Relaxed structures from a DFT study of interstitial Si at the Si core of the Frank partial of vacancy type in SiC (P63mc)

They can include metastable forms and reference structures, such as a clean host or a free molecule. Learned potentials proposed many of the starting structures, and made any amorphous part.

The host alone in the perfect supercell (384 C and 384 Si atoms), relaxed in r2SCAN:
768
Lattice="15.992 -20.1532 0 15.992 20.1532 0 0 0 12.3107" pbc="T T T"
C 15.992 -18.266 0
Si 17.769 -17.635 0
C 17.769 -15.74 0
Si 15.992 -15.116 0
C 10.661 -13.228 0
C 15.992 -13.228 0
C 21.323 -13.228 0
Si 14.215 -12.597 0
Si 19.546 -12.597 0
C 8.884 -10.702 0
C 14.215 -10.702 0
C 19.546 -10.702 0
Si 10.661 -10.078 0
Si 15.992 -10.078 0
Si 21.323 -10.078 0
C 10.661 -8.189 0
C 15.992 -8.189 0
C 21.323 -8.189 0
Si 7.108 -7.558 0
Si 12.438 -7.558 0
Si 17.769 -7.558 0
Si 23.1 -7.558 0
C 7.108 -5.664 0
C 12.438 -5.664 0
C 17.769 -5.664 0
C 23.1 -5.664 0
Si 5.331 -5.04 0
Si 10.661 -5.04 0
Si 15.992 -5.04 0
Si 21.323 -5.04 0
Si 26.653 -5.04 0
C 5.331 -3.151 0
C 10.661 -3.151 0
C 15.992 -3.151 0
C 21.323 -3.151 0
C 26.653 -3.151 0
Si 3.554 -2.52 0
Si 8.884 -2.52 0
Si 14.215 -2.52 0
Si 19.546 -2.52 0
Si 24.877 -2.52 0
C 3.554 -0.625 0
C 8.885 -0.625 0
C 14.215 -0.625 0
C 19.546 -0.625 0
C 24.877 -0.625 0
C 30.207 -0.625 0
Si 0 -0.001 0
Si 5.331 -0.002 0
Si 10.661 -0.002 0
Si 15.992 -0.001 0
Si 21.323 -0.001 0
Si 26.653 -0.001 0
C 5.331 1.887 0
C 10.661 1.887 0
C 15.992 1.887 0
C 21.323 1.887 0
C 26.653 1.887 0
Si 7.108 2.518 0
Si 12.438 2.518 0
Si 17.769 2.518 0
Si 23.1 2.518 0
Si 28.43 2.518 0
C 7.108 4.413 0
C 12.438 4.413 0
C 17.769 4.413 0
C 23.1 4.413 0
C 28.43 4.413 0
Si 5.331 5.037 0
Si 10.661 5.037 0
Si 15.992 5.037 0
Si 21.323 5.037 0
Si 26.653 5.037 0
C 10.661 6.926 0
C 15.992 6.926 0
C 21.323 6.926 0
Si 8.885 7.557 0
Si 14.215 7.557 0
Si 19.546 7.557 0
Si 24.877 7.557 0
C 8.884 9.451 0
C 14.215 9.451 0
C 19.546 9.451 0
Si 10.661 10.075 0
Si 15.992 10.075 0
Si 21.323 10.075 0
C 10.661 11.964 0
C 15.992 11.964 0
C 21.323 11.964 0
Si 12.438 12.595 0
Si 17.769 12.595 0
C 12.438 14.49 0
C 17.769 14.49 0
Si 15.992 15.113 0
C 15.992 17.002 0
Si 14.215 17.633 0
Si 15.104 -17.635 1.539
C 15.104 -15.74 1.539
Si 13.327 -15.116 1.539
Si 18.657 -15.116 1.539
C 13.327 -13.228 1.539
C 18.657 -13.228 1.539
Si 11.55 -12.597 1.539
Si 16.88 -12.597 1.539
C 11.55 -10.702 1.539
C 16.88 -10.702 1.539
C 22.211 -10.702 1.539
Si 7.996 -10.078 1.539
Si 13.327 -10.078 1.539
Si 18.657 -10.078 1.539
C 7.996 -8.189 1.539
C 13.327 -8.189 1.539
C 18.657 -8.189 1.539
C 23.988 -8.189 1.539
Si 9.773 -7.558 1.539
Si 15.104 -7.558 1.539
Si 20.434 -7.558 1.539
Si 25.765 -7.558 1.539
C 9.773 -5.664 1.539
C 15.104 -5.664 1.539
C 20.434 -5.664 1.539
C 25.765 -5.664 1.539
Si 7.996 -5.04 1.539
Si 13.327 -5.04 1.539
Si 18.657 -5.04 1.539
Si 23.988 -5.04 1.539
C 2.665 -3.151 1.539
C 7.996 -3.151 1.539
C 13.327 -3.151 1.539
C 18.657 -3.151 1.539
C 23.988 -3.151 1.539
C 29.319 -3.151 1.539
Si 6.219 -2.52 1.539
Si 11.55 -2.52 1.539
Si 16.881 -2.52 1.539
Si 22.211 -2.52 1.539
Si 27.542 -2.52 1.539
C 0.888 -0.625 1.539
C 6.219 -0.625 1.539
C 11.55 -0.625 1.539
C 16.881 -0.625 1.539
C 22.211 -0.625 1.539
C 27.542 -0.625 1.539
Si 2.665 -0.001 1.539
Si 7.996 -0.001 1.539
Si 13.327 -0.002 1.539
Si 18.657 -0.001 1.539
Si 23.988 -0.001 1.539
Si 29.319 -0.001 1.539
C 2.665 1.887 1.539
C 7.996 1.887 1.539
C 13.327 1.887 1.539
C 18.657 1.887 1.539
C 23.988 1.887 1.539
C 29.319 1.887 1.539
Si 4.442 2.518 1.539
Si 9.773 2.518 1.539
Si 15.104 2.518 1.539
Si 20.434 2.518 1.539
Si 25.765 2.518 1.539
C 4.442 4.413 1.539
C 9.773 4.413 1.539
C 15.104 4.413 1.539
C 20.434 4.413 1.539
C 25.765 4.413 1.539
Si 7.996 5.037 1.539
Si 13.327 5.037 1.539
Si 18.657 5.037 1.539
Si 23.988 5.037 1.539
C 7.996 6.926 1.539
C 13.327 6.926 1.539
C 18.657 6.926 1.539
C 23.988 6.926 1.539
Si 6.219 7.557 1.539
Si 11.55 7.557 1.539
Si 16.881 7.557 1.539
Si 22.211 7.557 1.539
C 11.55 9.451 1.539
C 16.881 9.451 1.539
C 22.211 9.451 1.539
Si 7.996 10.075 1.539
Si 13.327 10.075 1.539
Si 18.657 10.075 1.539
C 13.327 11.964 1.539
C 18.657 11.964 1.539
Si 15.104 12.595 1.539
Si 20.434 12.595 1.539
C 15.104 14.49 1.539
C 20.434 14.49 1.539
Si 13.327 15.113 1.539
Si 18.657 15.113 1.539
Si 16.881 17.633 1.539
C 15.992 -18.266 3.078
Si 17.769 -17.635 3.078
C 17.769 -15.74 3.078
Si 15.992 -15.116 3.078
C 10.661 -13.228 3.078
C 15.992 -13.228 3.078
C 21.323 -13.228 3.078
Si 14.215 -12.597 3.078
Si 19.546 -12.597 3.078
C 8.884 -10.702 3.078
C 14.215 -10.702 3.078
C 19.546 -10.702 3.078
Si 10.661 -10.078 3.078
Si 15.992 -10.078 3.078
Si 21.323 -10.078 3.078
C 10.661 -8.189 3.078
C 15.992 -8.189 3.078
C 21.323 -8.189 3.078
Si 7.108 -7.558 3.078
Si 12.438 -7.558 3.078
Si 17.769 -7.558 3.078
Si 23.1 -7.558 3.078
C 7.108 -5.664 3.078
C 12.438 -5.664 3.078
C 17.769 -5.664 3.078
C 23.1 -5.664 3.078
Si 5.331 -5.04 3.078
Si 10.661 -5.04 3.078
Si 15.992 -5.04 3.078
Si 21.323 -5.04 3.078
Si 26.653 -5.04 3.078
C 5.331 -3.151 3.078
C 10.661 -3.151 3.078
C 15.992 -3.151 3.078
C 21.323 -3.151 3.078
C 26.653 -3.151 3.078
Si 3.554 -2.52 3.078
Si 8.884 -2.52 3.078
Si 14.215 -2.52 3.078
Si 19.546 -2.52 3.078
Si 24.877 -2.52 3.078
C 3.554 -0.625 3.078
C 8.885 -0.625 3.078
C 14.215 -0.625 3.078
C 19.546 -0.625 3.078
C 24.877 -0.625 3.078
C 30.207 -0.625 3.078
Si 0 -0.001 3.078
Si 5.331 -0.002 3.078
Si 10.661 -0.002 3.078
Si 15.992 -0.001 3.078
Si 21.323 -0.001 3.078
Si 26.653 -0.001 3.078
C 5.331 1.887 3.078
C 10.661 1.887 3.078
C 15.992 1.887 3.078
C 21.323 1.887 3.078
C 26.653 1.887 3.078
Si 7.108 2.518 3.078
Si 12.438 2.518 3.078
Si 17.769 2.518 3.078
Si 23.1 2.518 3.078
Si 28.43 2.518 3.078
C 7.108 4.413 3.078
C 12.438 4.413 3.078
C 17.769 4.413 3.078
C 23.1 4.413 3.078
C 28.43 4.413 3.078
Si 5.331 5.037 3.078
Si 10.661 5.037 3.078
Si 15.992 5.037 3.078
Si 21.323 5.037 3.078
Si 26.653 5.037 3.078
C 10.661 6.926 3.078
C 15.992 6.926 3.078
C 21.323 6.926 3.078
Si 8.885 7.557 3.078
Si 14.215 7.557 3.078
Si 19.546 7.557 3.078
Si 24.877 7.557 3.078
C 8.884 9.451 3.078
C 14.215 9.451 3.078
C 19.546 9.451 3.078
Si 10.661 10.075 3.078
Si 15.992 10.075 3.078
Si 21.323 10.075 3.078
C 10.661 11.964 3.078
C 15.992 11.964 3.078
C 21.323 11.964 3.078
Si 12.438 12.595 3.078
Si 17.769 12.595 3.078
C 12.438 14.49 3.078
C 17.769 14.49 3.078
Si 15.992 15.113 3.078
C 15.992 17.002 3.078
Si 14.215 17.633 3.078
Si 15.104 -17.635 4.617
C 15.104 -15.74 4.617
Si 13.327 -15.116 4.617
Si 18.657 -15.116 4.617
C 13.327 -13.228 4.617
C 18.657 -13.228 4.617
Si 11.55 -12.597 4.617
Si 16.88 -12.597 4.617
C 11.55 -10.702 4.617
C 16.88 -10.702 4.617
C 22.211 -10.702 4.617
Si 7.996 -10.078 4.617
Si 13.327 -10.078 4.617
Si 18.657 -10.078 4.617
C 7.996 -8.189 4.617
C 13.327 -8.189 4.617
C 18.657 -8.189 4.617
C 23.988 -8.189 4.617
Si 9.773 -7.558 4.617
Si 15.104 -7.558 4.617
Si 20.434 -7.558 4.617
Si 25.765 -7.558 4.617
C 9.773 -5.664 4.617
C 15.104 -5.664 4.617
C 20.434 -5.664 4.617
C 25.765 -5.664 4.617
Si 7.996 -5.04 4.617
Si 13.327 -5.04 4.617
Si 18.657 -5.04 4.617
Si 23.988 -5.04 4.617
C 2.665 -3.151 4.617
C 7.996 -3.151 4.617
C 13.327 -3.151 4.617
C 18.657 -3.151 4.617
C 23.988 -3.151 4.617
C 29.319 -3.151 4.617
Si 6.219 -2.52 4.617
Si 11.55 -2.52 4.617
Si 16.881 -2.52 4.617
Si 22.211 -2.52 4.617
Si 27.542 -2.52 4.617
C 0.888 -0.625 4.617
C 6.219 -0.625 4.617
C 11.55 -0.625 4.617
C 16.881 -0.625 4.617
C 22.211 -0.625 4.617
C 27.542 -0.625 4.617
Si 2.665 -0.001 4.617
Si 7.996 -0.001 4.617
Si 13.327 -0.002 4.617
Si 18.657 -0.001 4.617
Si 23.988 -0.001 4.617
Si 29.319 -0.001 4.617
C 2.665 1.887 4.617
C 7.996 1.887 4.617
C 13.327 1.887 4.617
C 18.657 1.887 4.617
C 23.988 1.887 4.617
C 29.319 1.887 4.617
Si 4.442 2.518 4.617
Si 9.773 2.518 4.617
Si 15.104 2.518 4.617
Si 20.434 2.518 4.617
Si 25.765 2.518 4.617
C 4.442 4.413 4.617
C 9.773 4.413 4.617
C 15.104 4.413 4.617
C 20.434 4.413 4.617
C 25.765 4.413 4.617
Si 7.996 5.037 4.617
Si 13.327 5.037 4.617
Si 18.657 5.037 4.617
Si 23.988 5.037 4.617
C 7.996 6.926 4.617
C 13.327 6.926 4.617
C 18.657 6.926 4.617
C 23.988 6.926 4.617
Si 6.219 7.557 4.617
Si 11.55 7.557 4.617
Si 16.881 7.557 4.617
Si 22.211 7.557 4.617
C 11.55 9.451 4.617
C 16.881 9.451 4.617
C 22.211 9.451 4.617
Si 7.996 10.075 4.617
Si 13.327 10.075 4.617
Si 18.657 10.075 4.617
C 13.327 11.964 4.617
C 18.657 11.964 4.617
Si 15.104 12.595 4.617
Si 20.434 12.595 4.617
C 15.104 14.49 4.617
C 20.434 14.49 4.617
Si 13.327 15.113 4.617
Si 18.657 15.113 4.617
Si 16.881 17.633 4.617
C 15.992 -18.266 6.155
Si 17.769 -17.635 6.155
C 17.769 -15.74 6.155
Si 15.992 -15.116 6.155
C 10.661 -13.228 6.155
C 15.992 -13.228 6.155
C 21.323 -13.228 6.155
Si 14.215 -12.597 6.155
Si 19.546 -12.597 6.155
C 8.884 -10.702 6.155
C 14.215 -10.702 6.155
C 19.546 -10.702 6.155
Si 10.661 -10.078 6.155
Si 15.992 -10.078 6.155
Si 21.323 -10.078 6.155
C 10.661 -8.189 6.155
C 15.992 -8.189 6.155
C 21.323 -8.189 6.155
Si 7.108 -7.558 6.155
Si 12.438 -7.558 6.155
Si 17.769 -7.558 6.155
Si 23.1 -7.558 6.155
C 7.108 -5.664 6.155
C 12.438 -5.664 6.155
C 17.769 -5.664 6.155
C 23.1 -5.664 6.155
Si 5.331 -5.04 6.155
Si 10.661 -5.04 6.155
Si 15.992 -5.04 6.155
Si 21.323 -5.04 6.155
Si 26.653 -5.04 6.155
C 5.331 -3.151 6.155
C 10.661 -3.151 6.155
C 15.992 -3.151 6.155
C 21.323 -3.151 6.155
C 26.653 -3.151 6.155
Si 3.554 -2.52 6.155
Si 8.884 -2.52 6.155
Si 14.215 -2.52 6.155
Si 19.546 -2.52 6.155
Si 24.877 -2.52 6.155
C 3.554 -0.625 6.155
C 8.885 -0.625 6.155
C 14.215 -0.625 6.155
C 19.546 -0.625 6.155
C 24.877 -0.625 6.155
C 30.207 -0.625 6.155
Si 0 -0.001 6.155
Si 5.331 -0.002 6.155
Si 10.661 -0.002 6.155
Si 15.992 -0.001 6.155
Si 21.323 -0.001 6.155
Si 26.653 -0.001 6.155
C 5.331 1.887 6.155
C 10.661 1.887 6.155
C 15.992 1.887 6.155
C 21.323 1.887 6.155
C 26.653 1.887 6.155
Si 7.108 2.518 6.155
Si 12.438 2.518 6.155
Si 17.769 2.518 6.155
Si 23.1 2.518 6.155
Si 28.43 2.518 6.155
C 7.108 4.413 6.155
C 12.438 4.413 6.155
C 17.769 4.413 6.155
C 23.1 4.413 6.155
C 28.43 4.413 6.155
Si 5.331 5.037 6.155
Si 10.661 5.037 6.155
Si 15.992 5.037 6.155
Si 21.323 5.037 6.155
Si 26.653 5.037 6.155
C 10.661 6.926 6.155
C 15.992 6.926 6.155
C 21.323 6.926 6.155
Si 8.885 7.557 6.155
Si 14.215 7.557 6.155
Si 19.546 7.557 6.155
Si 24.877 7.557 6.155
C 8.884 9.451 6.155
C 14.215 9.451 6.155
C 19.546 9.451 6.155
Si 10.661 10.075 6.155
Si 15.992 10.075 6.155
Si 21.323 10.075 6.155
C 10.661 11.964 6.155
C 15.992 11.964 6.155
C 21.323 11.964 6.155
Si 12.438 12.595 6.155
Si 17.769 12.595 6.155
C 12.438 14.49 6.155
C 17.769 14.49 6.155
Si 15.992 15.113 6.155
C 15.992 17.002 6.155
Si 14.215 17.633 6.155
Si 15.104 -17.635 7.694
C 15.104 -15.74 7.694
Si 13.327 -15.116 7.694
Si 18.657 -15.116 7.694
C 13.327 -13.228 7.694
C 18.657 -13.228 7.694
Si 11.55 -12.597 7.694
Si 16.88 -12.597 7.694
C 11.55 -10.702 7.694
C 16.88 -10.702 7.694
C 22.211 -10.702 7.694
Si 7.996 -10.078 7.694
Si 13.327 -10.078 7.694
Si 18.657 -10.078 7.694
C 7.996 -8.189 7.694
C 13.327 -8.189 7.694
C 18.657 -8.189 7.694
C 23.988 -8.189 7.694
Si 9.773 -7.558 7.694
Si 15.104 -7.558 7.694
Si 20.434 -7.558 7.694
Si 25.765 -7.558 7.694
C 9.773 -5.664 7.694
C 15.104 -5.664 7.694
C 20.434 -5.664 7.694
C 25.765 -5.664 7.694
Si 7.996 -5.04 7.694
Si 13.327 -5.04 7.694
Si 18.657 -5.04 7.694
Si 23.988 -5.04 7.694
C 2.665 -3.151 7.694
C 7.996 -3.151 7.694
C 13.327 -3.151 7.694
C 18.657 -3.151 7.694
C 23.988 -3.151 7.694
C 29.319 -3.151 7.694
Si 6.219 -2.52 7.694
Si 11.55 -2.52 7.694
Si 16.881 -2.52 7.694
Si 22.211 -2.52 7.694
Si 27.542 -2.52 7.694
C 0.888 -0.625 7.694
C 6.219 -0.625 7.694
C 11.55 -0.625 7.694
C 16.881 -0.625 7.694
C 22.211 -0.625 7.694
C 27.542 -0.625 7.694
Si 2.665 -0.001 7.694
Si 7.996 -0.001 7.694
Si 13.327 -0.002 7.694
Si 18.657 -0.001 7.694
Si 23.988 -0.001 7.694
Si 29.319 -0.001 7.694
C 2.665 1.887 7.694
C 7.996 1.887 7.694
C 13.327 1.887 7.694
C 18.657 1.887 7.694
C 23.988 1.887 7.694
C 29.319 1.887 7.694
Si 4.442 2.518 7.694
Si 9.773 2.518 7.694
Si 15.104 2.518 7.694
Si 20.434 2.518 7.694
Si 25.765 2.518 7.694
C 4.442 4.413 7.694
C 9.773 4.413 7.694
C 15.104 4.413 7.694
C 20.434 4.413 7.694
C 25.765 4.413 7.694
Si 7.996 5.037 7.694
Si 13.327 5.037 7.694
Si 18.657 5.037 7.694
Si 23.988 5.037 7.694
C 7.996 6.926 7.694
C 13.327 6.926 7.694
C 18.657 6.926 7.694
C 23.988 6.926 7.694
Si 6.219 7.557 7.694
Si 11.55 7.557 7.694
Si 16.881 7.557 7.694
Si 22.211 7.557 7.694
C 11.55 9.451 7.694
C 16.881 9.451 7.694
C 22.211 9.451 7.694
Si 7.996 10.075 7.694
Si 13.327 10.075 7.694
Si 18.657 10.075 7.694
C 13.327 11.964 7.694
C 18.657 11.964 7.694
Si 15.104 12.595 7.694
Si 20.434 12.595 7.694
C 15.104 14.49 7.694
C 20.434 14.49 7.694
Si 13.327 15.113 7.694
Si 18.657 15.113 7.694
Si 16.881 17.633 7.694
C 15.992 -18.266 9.233
Si 17.769 -17.635 9.233
C 17.769 -15.74 9.233
Si 15.992 -15.116 9.233
C 10.661 -13.228 9.233
C 15.992 -13.228 9.233
C 21.323 -13.228 9.233
Si 14.215 -12.597 9.233
Si 19.546 -12.597 9.233
C 8.884 -10.702 9.233
C 14.215 -10.702 9.233
C 19.546 -10.702 9.233
Si 10.661 -10.078 9.233
Si 15.992 -10.078 9.233
Si 21.323 -10.078 9.233
C 10.661 -8.189 9.233
C 15.992 -8.189 9.233
C 21.323 -8.189 9.233
Si 7.108 -7.558 9.233
Si 12.438 -7.558 9.233
Si 17.769 -7.558 9.233
Si 23.1 -7.558 9.233
C 7.108 -5.664 9.233
C 12.438 -5.664 9.233
C 17.769 -5.664 9.233
C 23.1 -5.664 9.233
Si 5.331 -5.04 9.233
Si 10.661 -5.04 9.233
Si 15.992 -5.04 9.233
Si 21.323 -5.04 9.233
Si 26.653 -5.04 9.233
C 5.331 -3.151 9.233
C 10.661 -3.151 9.233
C 15.992 -3.151 9.233
C 21.323 -3.151 9.233
C 26.653 -3.151 9.233
Si 3.554 -2.52 9.233
Si 8.884 -2.52 9.233
Si 14.215 -2.52 9.233
Si 19.546 -2.52 9.233
Si 24.877 -2.52 9.233
C 3.554 -0.625 9.233
C 8.885 -0.625 9.233
C 14.215 -0.625 9.233
C 19.546 -0.625 9.233
C 24.877 -0.625 9.233
C 30.207 -0.625 9.233
Si 0 -0.001 9.233
Si 5.331 -0.002 9.233
Si 10.661 -0.002 9.233
Si 15.992 -0.001 9.233
Si 21.323 -0.001 9.233
Si 26.653 -0.001 9.233
C 5.331 1.887 9.233
C 10.661 1.887 9.233
C 15.992 1.887 9.233
C 21.323 1.887 9.233
C 26.653 1.887 9.233
Si 7.108 2.518 9.233
Si 12.438 2.518 9.233
Si 17.769 2.518 9.233
Si 23.1 2.518 9.233
Si 28.43 2.518 9.233
C 7.108 4.413 9.233
C 12.438 4.413 9.233
C 17.769 4.413 9.233
C 23.1 4.413 9.233
C 28.43 4.413 9.233
Si 5.331 5.037 9.233
Si 10.661 5.037 9.233
Si 15.992 5.037 9.233
Si 21.323 5.037 9.233
Si 26.653 5.037 9.233
C 10.661 6.926 9.233
C 15.992 6.926 9.233
C 21.323 6.926 9.233
Si 8.885 7.557 9.233
Si 14.215 7.557 9.233
Si 19.546 7.557 9.233
Si 24.877 7.557 9.233
C 8.884 9.451 9.233
C 14.215 9.451 9.233
C 19.546 9.451 9.233
Si 10.661 10.075 9.233
Si 15.992 10.075 9.233
Si 21.323 10.075 9.233
C 10.661 11.964 9.233
C 15.992 11.964 9.233
C 21.323 11.964 9.233
Si 12.438 12.595 9.233
Si 17.769 12.595 9.233
C 12.438 14.49 9.233
C 17.769 14.49 9.233
Si 15.992 15.113 9.233
C 15.992 17.002 9.233
Si 14.215 17.633 9.233
Si 15.104 -17.635 10.772
C 15.104 -15.74 10.772
Si 13.327 -15.116 10.772
Si 18.657 -15.116 10.772
C 13.327 -13.228 10.772
C 18.657 -13.228 10.772
Si 11.55 -12.597 10.772
Si 16.88 -12.597 10.772
C 11.55 -10.702 10.772
C 16.88 -10.702 10.772
C 22.211 -10.702 10.772
Si 7.996 -10.078 10.772
Si 13.327 -10.078 10.772
Si 18.657 -10.078 10.772
C 7.996 -8.189 10.772
C 13.327 -8.189 10.772
C 18.657 -8.189 10.772
C 23.988 -8.189 10.772
Si 9.773 -7.558 10.772
Si 15.104 -7.558 10.772
Si 20.434 -7.558 10.772
Si 25.765 -7.558 10.772
C 9.773 -5.664 10.772
C 15.104 -5.664 10.772
C 20.434 -5.664 10.772
C 25.765 -5.664 10.772
Si 7.996 -5.04 10.772
Si 13.327 -5.04 10.772
Si 18.657 -5.04 10.772
Si 23.988 -5.04 10.772
C 2.665 -3.151 10.772
C 7.996 -3.151 10.772
C 13.327 -3.151 10.772
C 18.657 -3.151 10.772
C 23.988 -3.151 10.772
C 29.319 -3.151 10.772
Si 6.219 -2.52 10.772
Si 11.55 -2.52 10.772
Si 16.881 -2.52 10.772
Si 22.211 -2.52 10.772
Si 27.542 -2.52 10.772
C 0.888 -0.625 10.772
C 6.219 -0.625 10.772
C 11.55 -0.625 10.772
C 16.881 -0.625 10.772
C 22.211 -0.625 10.772
C 27.542 -0.625 10.772
Si 2.665 -0.001 10.772
Si 7.996 -0.001 10.772
Si 13.327 -0.002 10.772
Si 18.657 -0.001 10.772
Si 23.988 -0.001 10.772
Si 29.319 -0.001 10.772
C 2.665 1.887 10.772
C 7.996 1.887 10.772
C 13.327 1.887 10.772
C 18.657 1.887 10.772
C 23.988 1.887 10.772
C 29.319 1.887 10.772
Si 4.442 2.518 10.772
Si 9.773 2.518 10.772
Si 15.104 2.518 10.772
Si 20.434 2.518 10.772
Si 25.765 2.518 10.772
C 4.442 4.413 10.772
C 9.773 4.413 10.772
C 15.104 4.413 10.772
C 20.434 4.413 10.772
C 25.765 4.413 10.772
Si 7.996 5.037 10.772
Si 13.327 5.037 10.772
Si 18.657 5.037 10.772
Si 23.988 5.037 10.772
C 7.996 6.926 10.772
C 13.327 6.926 10.772
C 18.657 6.926 10.772
C 23.988 6.926 10.772
Si 6.219 7.557 10.772
Si 11.55 7.557 10.772
Si 16.881 7.557 10.772
Si 22.211 7.557 10.772
C 11.55 9.451 10.772
C 16.881 9.451 10.772
C 22.211 9.451 10.772
Si 7.996 10.075 10.772
Si 13.327 10.075 10.772
Si 18.657 10.075 10.772
C 13.327 11.964 10.772
C 18.657 11.964 10.772
Si 15.104 12.595 10.772
Si 20.434 12.595 10.772
C 15.104 14.49 10.772
C 20.434 14.49 10.772
Si 13.327 15.113 10.772
Si 18.657 15.113 10.772
Si 16.881 17.633 10.772
